Relaxed structures: Pnma Pd3B(001) on I222 Ag2BaSnSe4(100)

3 cells of Pd3B(001) on 2 of Ag2BaSnSe4(100), with [010] along [010]; the film is strained by +1.7% and −1.7% in the plane and +0.1% along its normal. The learned potential PET-MAD placed the film on the substrate, for up to three pairs of terminations. DFT then relaxed up to 6 Å on each side of the interface, with the rest of the substrate held and the rest of the film rigid, and the same atoms of each slab alone.

The interface (28 Ag, 30 B, 14 Ba, 90 Pd, 56 Se and 14 Sn atoms), relaxed in r2SCAN+rVV10:
232
Lattice="7.4785 0 0 0 16.6987 0 0 0 50.4" pbc="T T F"
Se 5.195 1.604 7.281
Se 2.285 6.757 7.271
Se 5.195 9.953 7.281
Se 2.285 15.106 7.271
Sn 3.742 0.001 8.556
Sn 3.742 8.351 8.556
Ag 7.217 1.431 8.926
Ag 0.267 6.921 8.923
Ag 7.217 9.781 8.926
Ag 0.267 15.27 8.923
Ba 3.734 4.177 8.954
Ba 3.734 12.526 8.954
Se 2.149 1.387 10.075
Se 5.33 6.962 10.075
Se 2.149 9.736 10.075
Se 5.33 15.311 10.075
Se 5.931 2.729 10.967
Se 1.544 5.63 10.97
Se 5.931 11.078 10.967
Se 1.544 13.979 10.97
Ag 3.682 1.622 12.288
Sn 0 4.176 12.339
Ag 3.792 6.744 12.284
Ag 3.682 9.972 12.288
Sn 0 12.526 12.339
Ag 3.792 15.094 12.284
Ba 7.478 0.001 12.443
Ba 7.478 8.35 12.443
Se 1.479 2.722 13.814
Se 6 5.627 13.814
Se 1.479 11.071 13.814
Se 6 13.977 13.814
Se 5.218 1.453 14.454
Se 2.261 6.897 14.454
Se 5.218 9.802 14.454
Se 2.261 15.246 14.454
Sn 3.739 0 15.918
Ag 0 2.683 15.918
Ba 3.739 4.175 15.918
Ag 0 5.667 15.918
Sn 3.739 8.349 15.918
Ag 0 11.032 15.918
Ba 3.739 12.524 15.918
Ag 0 14.016 15.918
Se 2.261 1.453 17.383
Se 5.218 6.897 17.383
Se 2.261 9.802 17.383
Se 5.218 15.246 17.383
Se 6 2.722 18.023
Se 1.479 5.627 18.023
Se 6 11.071 18.023
Se 1.479 13.977 18.023
Ba 0 0 19.488
Ag 3.739 1.492 19.488
Sn 0 4.175 19.488
Ag 3.739 6.858 19.488
Ba 0 8.349 19.488
Ag 3.739 9.841 19.488
Sn 0 12.524 19.488
Ag 3.739 15.207 19.488
Se 1.479 2.722 20.953
Se 6 5.627 20.953
Se 1.479 11.071 20.953
Se 6 13.977 20.953
Se 5.218 1.453 21.593
Se 2.261 6.897 21.593
Se 5.218 9.802 21.593
Se 2.261 15.246 21.593
Sn 3.739 0 23.057
Ag 0 2.683 23.057
Ba 3.739 4.175 23.057
Ag 0 5.667 23.057
Sn 3.739 8.349 23.057
Ag 0 11.032 23.057
Ba 3.739 12.524 23.057
Ag 0 14.016 23.057
Se 2.261 1.453 24.522
Se 5.218 6.897 24.522
Se 2.261 9.802 24.522
Se 5.218 15.246 24.522
Se 6 2.722 25.162
Se 1.479 5.627 25.162
Se 6 11.071 25.162
Se 1.479 13.977 25.162
Ba 0.017 0.019 26.585
Ag 3.767 1.569 26.568
Sn 0.044 4.149 26.59
Ba 7.444 8.306 26.637
Sn 0.006 12.507 26.583
Ag 3.839 6.798 26.732
Ag 3.714 9.877 26.736
Ag 3.849 15.322 26.766
Se 1.586 2.71 27.996
Se 1.355 10.906 27.956
Se 6.168 14.024 28.112
Se 6.165 5.576 28.185
Se 5.224 1.467 28.63
Se 2.268 6.899 28.808
Se 2.209 15.568 28.818
Se 5.14 9.793 28.968
Ba 3.544 12.641 29.458
Ag 7.143 3.405 29.729
Ba 3.88 4.195 29.933
Ag 0.416 14.076 30.283
Sn 3.628 0.397 30.421
Sn 3.39 8.544 30.484
Ag 1.087 5.391 31.035
Se 1.451 10.431 31.12
Ag 6.251 11.315 31.051
Se 5.249 14.983 31.103
Se 6.67 7.155 31.282
Se 7.219 1.332 31.393
Pd 2.06 1.786 32.199
Pd 7.126 3.462 32.595
Pd 4.621 7.441 32.562
Pd 7.151 9.144 32.649
Pd 1.858 12.932 32.581
Pd 4.752 1.823 32.656
Pd 1.956 7.494 32.718
Pd 4.661 13.032 32.708
Pd 7.011 14.489 32.831
B 3.242 5.934 32.913
B 3.342 11.575 32.993
B 3.254 0.455 33.119
Pd 4.767 4.646 33.328
Pd 1.887 15.681 33.338
Pd 2.078 4.38 33.405
Pd 4.721 10.159 33.352
Pd 7.109 6.13 33.535
Pd 4.615 15.685 33.527
Pd 1.991 10.173 33.587
Pd 7.068 0.567 33.696
Pd 7.042 11.746 33.676
B 3.61 3.032 34.049
B 3.42 8.582 34.045
B 3.12 14.118 33.995
B 7.118 4.243 34.594
B 7.063 9.836 34.657
B 7.057 15.369 34.724
Pd 3.306 6.622 35.02
Pd 3.333 1.11 35.079
Pd 0.938 2.571 35.113
Pd 5.714 2.699 35.117
Pd 5.702 8.208 35.082
Pd 3.326 12.217 35.061
Pd 0.952 13.749 35.142
Pd 0.901 8.163 35.211
Pd 5.732 13.747 35.246
Pd 0.931 5.375 35.872
Pd 5.71 5.42 35.875
Pd 5.685 10.962 35.917
Pd 0.963 16.523 35.926
Pd 3.311 3.829 35.995
Pd 3.317 9.384 35.992
Pd 0.923 10.965 35.961
Pd 3.336 14.981 35.975
Pd 5.723 16.564 35.953
B 7.09 1.455 36.443
B 7.031 7.012 36.437
B 7.073 12.576 36.446
B 3.361 5.755 37.027
B 3.331 0.188 37.089
B 3.329 11.318 37.062
Pd 7.072 3.383 37.474
Pd 7.055 8.943 37.497
Pd 7.081 14.521 37.515
Pd 1.981 1.819 37.589
Pd 4.675 1.842 37.59
Pd 1.993 7.352 37.599
Pd 4.678 7.389 37.568
Pd 4.664 12.948 37.609
Pd 1.986 12.955 37.586
Pd 1.983 4.593 38.314
Pd 4.677 4.606 38.328
Pd 1.983 10.159 38.314
Pd 4.677 10.173 38.328
Pd 1.983 15.725 38.314
Pd 4.677 15.739 38.328
Pd 7.068 0.598 38.412
Pd 7.068 6.164 38.412
Pd 7.068 11.73 38.412
B 3.329 2.987 38.853
B 3.329 8.553 38.853
B 3.329 14.119 38.853
B 7.072 4.227 39.475
B 7.072 9.793 39.475
B 7.072 15.359 39.475
Pd 3.333 1.051 39.94
Pd 3.333 6.617 39.94
Pd 3.333 12.184 39.94
Pd 0.943 2.627 40.009
Pd 5.722 2.623 40.005
Pd 0.943 8.194 40.009
Pd 5.722 8.19 40.005
Pd 0.943 13.76 40.009
Pd 5.722 13.756 40.005
Pd 0.934 5.426 40.717
Pd 5.733 5.422 40.726
Pd 0.934 10.992 40.717
Pd 5.733 10.988 40.726
Pd 0.934 16.558 40.717
Pd 5.733 16.555 40.726
Pd 3.332 3.848 40.832
Pd 3.332 9.414 40.832
Pd 3.332 14.981 40.832
B 7.073 1.507 41.327
B 7.073 7.073 41.327
B 7.073 12.639 41.327
B 3.332 0.26 41.93
B 3.332 5.826 41.93
B 3.332 11.392 41.93
Pd 7.07 3.38 42.328
Pd 7.07 8.946 42.328
Pd 7.07 14.512 42.328
Pd 1.957 1.818 42.51
Pd 4.71 1.821 42.507
Pd 1.957 7.384 42.51
Pd 4.71 7.388 42.507
Pd 1.957 12.951 42.51
Pd 4.71 12.954 42.507
B 3.334 3.191 43.04
B 3.334 8.758 43.04
B 3.334 14.324 43.04
Pd 7.072 0.58 43.141
Pd 1.945 4.659 43.135
Pd 4.715 4.665 43.141
Pd 7.072 6.146 43.141
Pd 1.945 10.225 43.135
Pd 4.715 10.231 43.141
Pd 7.072 11.713 43.141
Pd 1.945 15.791 43.135
Pd 4.715 15.797 43.141

The strained slab of Pnma Pd3B(001) alone (30 B and 90 Pd atoms), relaxed in r2SCAN+rVV10:
120
Lattice="7.4785 0 0 0 16.6987 0 0 0 24" pbc="T T F"
Pd 1.931 1.854 6.817
Pd 4.713 1.857 6.817
Pd 7.061 3.349 6.837
Pd 1.93 7.421 6.817
Pd 4.712 7.423 6.817
Pd 7.061 8.916 6.837
Pd 1.931 12.987 6.817
Pd 4.713 12.989 6.817
Pd 7.062 14.482 6.837
B 3.323 0.389 6.897
B 3.323 5.955 6.897
B 3.323 11.522 6.897
Pd 1.949 4.583 7.461
Pd 4.696 4.584 7.467
Pd 1.948 10.149 7.461
Pd 4.696 10.15 7.467
Pd 1.949 15.715 7.461
Pd 4.697 15.716 7.467
Pd 7.061 0.596 7.645
Pd 7.061 6.162 7.645
Pd 7.061 11.729 7.646
B 3.321 3.004 8.014
B 3.32 8.57 8.014
B 3.322 14.137 8.014
B 7.059 4.28 8.64
B 7.058 9.847 8.639
B 7.058 15.413 8.64
Pd 3.323 1.03 9.114
Pd 3.323 6.596 9.114
Pd 3.323 12.163 9.114
Pd 0.924 2.617 9.242
Pd 5.724 2.615 9.242
Pd 0.924 8.184 9.242
Pd 5.724 8.181 9.242
Pd 0.923 13.749 9.242
Pd 5.724 13.747 9.242
Pd 0.935 5.386 9.945
Pd 0.935 10.952 9.945
Pd 0.935 16.518 9.945
Pd 3.325 3.796 10.013
Pd 5.711 5.387 9.953
Pd 3.325 9.362 10.013
Pd 5.71 10.954 9.953
Pd 3.324 14.928 10.013
Pd 5.71 16.52 9.953
B 7.066 1.43 10.489
B 7.066 6.997 10.489
B 7.066 12.563 10.489
B 3.324 0.163 11.083
B 3.323 5.729 11.083
B 3.324 11.296 11.083
Pd 1.979 1.794 11.632
Pd 4.659 1.805 11.63
Pd 7.059 3.375 11.561
Pd 1.979 7.361 11.632
Pd 4.658 7.37 11.63
Pd 7.059 8.941 11.561
Pd 1.979 12.927 11.632
Pd 4.658 12.937 11.63
Pd 7.059 14.508 11.561
Pd 1.974 4.576 12.356
Pd 4.668 4.59 12.37
Pd 1.974 10.143 12.356
Pd 4.668 10.157 12.37
Pd 1.974 15.709 12.356
Pd 4.668 15.723 12.37
Pd 7.058 0.582 12.454
Pd 7.058 6.148 12.454
Pd 7.058 11.714 12.454
B 3.319 2.971 12.895
B 3.319 8.537 12.895
B 3.319 14.103 12.895
B 7.063 4.211 13.517
B 7.063 9.777 13.517
B 7.063 15.343 13.517
Pd 3.324 1.035 13.982
Pd 5.713 2.607 14.047
Pd 3.324 6.601 13.982
Pd 5.713 8.174 14.047
Pd 3.324 12.168 13.982
Pd 5.713 13.74 14.047
Pd 0.933 2.611 14.052
Pd 0.933 8.178 14.052
Pd 0.933 13.744 14.052
Pd 0.924 5.41 14.759
Pd 5.723 5.406 14.768
Pd 0.924 10.976 14.759
Pd 5.723 10.972 14.768
Pd 0.924 16.542 14.759
Pd 5.723 16.538 14.768
Pd 3.322 3.832 14.874
Pd 3.322 9.398 14.874
Pd 3.322 14.965 14.874
B 7.064 1.491 15.369
B 7.064 7.057 15.369
B 7.064 12.623 15.369
B 3.323 0.244 15.972
B 3.323 5.81 15.972
B 3.323 11.376 15.972
Pd 7.06 3.364 16.37
Pd 7.06 8.93 16.37
Pd 7.06 14.496 16.37
Pd 4.7 1.805 16.549
Pd 4.7 7.371 16.549
Pd 4.7 12.938 16.549
Pd 1.948 1.802 16.552
Pd 1.948 7.368 16.552
Pd 1.948 12.934 16.552
B 3.325 3.175 17.082
B 3.325 8.742 17.082
B 3.325 14.308 17.082
Pd 7.062 0.564 17.184
Pd 1.935 4.643 17.177
Pd 4.706 4.649 17.183
Pd 7.062 6.13 17.184
Pd 1.935 10.209 17.177
Pd 4.706 10.215 17.183
Pd 7.062 11.697 17.184
Pd 1.935 15.775 17.177
Pd 4.706 15.781 17.183
